Relaxed surfaces of AcLaO4 (C2/m)

Miller indices refer to the conventional cell with roughly a = 6.9 Å, b = 4.2 Å, c = 13.4 Å, beta = 97.9°. A slab's termination, or an adsorbate's site, needn't be the most stable one. Unless it was free, the lattice is the bulk crystal's, which may come from another functional.

A (11-2) slab (8 Ac, 8 La and 32 O atoms), relaxed in r2SCAN+rVV10:
48
Lattice="4.0467 0 0 -1.8201 14.7761 0 0 0 27.4682" pbc="T T F"
O 0.869 2.028 7.994
O 1.978 9.42 8.222
O -0.091 5.72 8.394
O 1.013 12.841 8.405
Ac 2.901 3.19 8.658
La -0.034 10.488 8.871
Ac -0.97 14.579 8.947
La 1.975 7.313 9.125
O 0.857 5.001 9.295
O 1.935 12.229 9.407
O 2.892 0.872 9.806
O -0.04 8.299 9.972
O 2.724 3.594 11.083
O -0.214 10.971 11.199
O -1.148 14.358 11.6
O 1.776 7.155 11.666
Ac 0.695 4.733 11.954
La 1.808 12.044 12.004
Ac 2.732 1.33 12.213
La -0.204 8.81 12.286
O 2.766 6.478 12.543
O -0.192 13.713 12.54
O 0.706 2.46 13.061
O 1.817 9.863 13.101
O 0.533 5.154 14.407
O 1.649 12.526 14.367
O 2.52 1.136 14.925
O -0.388 8.677 14.928
La -0.377 13.58 15.182
Ac 2.554 6.283 15.255
Ac 0.544 2.881 15.514
La 1.658 10.346 15.465
O 3.51 0.459 15.802
O 0.568 8.031 15.869
O -0.367 11.419 16.269
O 2.562 4.019 16.385
O -0.541 14.09 17.496
O 2.394 6.741 17.662
O 1.531 10.16 18.061
O 0.382 2.613 18.173
La 3.311 0.3 18.344
Ac 0.389 7.81 18.521
La -0.547 11.902 18.597
Ac 2.385 4.423 18.81
O 1.331 1.893 19.075
O 2.453 9.548 19.063
O 1.488 12.969 19.246
O 0.37 5.585 19.475

A (001) slab (2 Ac, 2 La and 8 O atoms), relaxed in r2SCAN+rVV10:
12
Lattice="4.0467 0 0 1.8665 3.5905 0 0 0 27.307" pbc="T T F"
O 4.924 2.99 8.002
Ac 1.031 0.626 8.587
O 3.076 1.868 9.956
O 2.085 1.266 10.891
La 4.162 2.527 12.157
O 0.26 0.158 12.738
O 4.146 2.518 14.569
La 0.244 0.148 15.15
O 2.322 1.41 16.416
O 1.331 0.808 17.351
Ac 3.376 2.05 18.719
O 5.396 3.276 19.305

A (101) slab (8 Ac, 8 La and 32 O atoms), relaxed in r2SCAN+rVV10:
48
Lattice="4.2006 0 0 0 15.9504 0 0 0 26.4316" pbc="T T F"
O 0 10.812 7.985
O 2.1 2.812 8.211
Ac 2.1 9.644 8.433
O 0 7.857 8.645
La 0 1.744 8.674
O 2.1 0.09 8.794
O 0 6.408 9.027
O 2.1 14.585 9.111
Ac 0 12.893 9.219
La 2.1 4.785 9.357
O 2.1 11.758 9.8
O 0 3.734 9.96
O 2.1 8.914 10.744
O 0 0.945 10.873
Ac 0 7.72 11.305
La 2.1 15.775 11.37
O 2.1 6.019 11.563
O 0 14.164 11.556
O 2.1 4.578 11.932
O 0 12.716 11.894
La 0 2.937 12.229
Ac 2.1 10.995 12.152
O 0 9.853 12.717
O 2.1 1.87 12.756
O 0 6.988 13.715
O 2.1 14.971 13.676
La 0 13.904 14.202
Ac 2.1 5.846 14.279
O 0 4.126 14.537
O 2.1 12.264 14.499
O 0 2.678 14.876
O 2.1 10.822 14.868
La 2.1 1.066 15.061
Ac 0 9.121 15.126
O 0 15.897 15.559
O 2.1 7.927 15.688
O 0 13.107 16.471
O 2.1 5.084 16.631
La 2.1 12.056 17.074
Ac 0 3.948 17.212
O 2.1 2.257 17.32
O 0 10.434 17.405
O 2.1 0.801 17.638
O 0 8.984 17.787
La 0 15.098 17.757
Ac 2.1 7.197 17.999
O 2.1 14.029 18.22
O 0 6.03 18.446

A (11-2) slab (12 Ac, 12 La and 48 O atoms), relaxed in r2SCAN+rVV10 with the first 24 atoms held:
72
Lattice="4.0467 0 0 -1.8201 14.7761 0 0 0 33.9715" pbc="T T F"
O 0.536 5.155 14.403
O 1.65 12.517 14.416
O -0.392 8.692 14.838
O 2.541 1.093 14.936
Ac 2.561 6.29 15.23
La -0.377 13.568 15.278
La 1.663 10.344 15.442
Ac 0.545 2.846 15.49
O 0.565 8.043 15.783
O 3.497 0.444 15.882
O 2.57 3.981 16.317
O -0.364 11.395 16.304
O 2.403 6.678 17.655
O -0.53 14.04 17.667
O 1.475 10.215 18.09
O 0.361 2.616 18.188
La 3.31 0.314 18.53
Ac 0.381 7.812 18.481
Ac 2.411 4.369 18.742
La -0.518 11.867 18.693
O 2.432 9.566 19.035
O 1.317 1.967 19.133
O 0.39 5.504 19.568
O 1.502 12.918 19.556
O 0.878 2.025 8.003
O 1.979 9.433 8.212
O -0.09 5.718 8.39
O 1.026 12.848 8.396
Ac 2.909 3.189 8.666
La -0.034 10.502 8.865
Ac -0.959 14.577 8.956
La 1.975 7.32 9.106
O 0.86 5.003 9.294
O 1.934 12.241 9.414
O 2.903 0.866 9.817
O -0.041 8.309 9.948
O 2.729 3.588 11.088
O -0.217 10.993 11.193
O 1.776 7.16 11.65
O -1.133 14.35 11.621
Ac 0.7 4.734 11.95
La 1.803 12.06 12.02
Ac 2.736 1.316 12.221
La -0.206 8.822 12.259
O 2.768 6.481 12.521
O -0.201 13.714 12.595
O 0.712 2.452 13.058
O 1.813 9.883 13.08
O 3.159 0.776 20.892
O 0.214 8.206 20.913
O -0.693 11.72 21.377
O 2.204 4.178 21.451
La 1.132 1.837 21.712
Ac 2.236 9.342 21.75
Ac 0.225 5.925 22.021
La 1.349 13.375 21.951
O 3.197 3.499 22.322
O 0.238 11.084 22.351
O -0.677 14.442 22.778
O 2.244 7.07 22.884
O 0.966 2.35 24.024
O 2.069 9.792 24.154
O 1.219 13.194 24.557
O 0.065 5.655 24.678
La 2.997 3.338 24.865
Ac 0.065 10.858 25.016
La 0.959 0.157 25.107
Ac 2.063 7.47 25.306
O 1.015 4.94 25.581
O 2.127 12.587 25.575
O 2.994 1.225 25.759
O 0.048 8.634 25.969
